Relaxed structures: P63/mmc WSe2(0001) on Fd-3m ZnGa2O4(111)

6 cells of WSe2(0001) on 2 of ZnGa2O4(111), with [1-100] along [1-10]; the film is strained by +3.0% and +3.0% in the plane and −1.1% along its normal. The learned potential PET-MAD placed the film on the substrate, for up to three pairs of terminations. DFT then relaxed up to 6 Å on each side of the interface, with the rest of the substrate held and the rest of the film rigid, and the same atoms of each slab alone.

The strained slab of P63/mmc WSe2(0001) alone (48 Se and 24 W atoms), relaxed in r2SCAN+rVV10:
72
Lattice="-2.9424 5.0964 0 -8.8272 -5.0964 0 0 0 36" pbc="T T F"
Se -8.797 -1.722 6.566
Se -11.739 -0.023 6.567
Se -5.855 -0.023 6.567
Se -8.797 1.675 6.567
Se -2.912 1.676 6.567
Se -5.854 3.374 6.567
W -9.777 -3.421 8.198
W -6.835 -1.722 8.198
W -9.777 -0.024 8.198
W -3.893 -0.023 8.198
W -6.835 1.676 8.198
W -3.893 3.374 8.198
Se -8.796 -1.722 9.831
Se -11.739 -0.023 9.831
Se -5.854 -0.023 9.831
Se -8.797 1.675 9.831
Se -2.912 1.676 9.831
Se -5.854 3.374 9.831
Se -9.78 -3.428 13.135
Se -6.838 -1.729 13.135
Se -9.78 -0.03 13.135
Se -3.896 -0.03 13.135
Se -6.838 1.669 13.135
Se -3.896 3.368 13.135
W -8.8 -1.728 14.769
W -11.742 -0.029 14.769
W -5.858 -0.029 14.769
W -8.8 1.67 14.769
W -2.915 1.67 14.769
W -5.858 3.368 14.769
Se -9.781 -3.427 16.404
Se -6.838 -1.728 16.404
Se -9.781 -0.029 16.404
Se -3.896 -0.029 16.404
Se -6.838 1.67 16.404
Se -3.896 3.368 16.404
Se -8.801 -1.728 19.602
Se -11.744 -0.029 19.602
Se -5.859 -0.029 19.602
Se -8.801 1.67 19.602
Se -2.916 1.669 19.602
Se -5.859 3.368 19.602
W -9.781 -3.428 21.236
W -6.839 -1.729 21.236
W -9.781 -0.03 21.236
W -3.896 -0.03 21.236
W -6.839 1.669 21.236
W -3.896 3.368 21.236
Se -8.801 -1.729 22.871
Se -11.743 -0.031 22.871
Se -5.859 -0.03 22.871
Se -8.801 1.668 22.871
Se -2.916 1.668 22.871
Se -5.859 3.367 22.871
Se -9.768 -3.428 26.204
Se -6.826 -1.729 26.204
Se -9.768 -0.03 26.204
Se -3.884 -0.03 26.204
Se -6.826 1.669 26.204
Se -3.884 3.368 26.204
W -8.79 -1.729 27.833
W -11.732 -0.03 27.833
W -5.847 -0.03 27.833
W -8.79 1.669 27.833
W -2.905 1.669 27.833
W -5.847 3.367 27.833
Se -9.768 -3.428 29.465
Se -6.826 -1.729 29.465
Se -9.768 -0.03 29.465
Se -3.883 -0.03 29.465
Se -6.826 1.668 29.465
Se -3.883 3.367 29.465
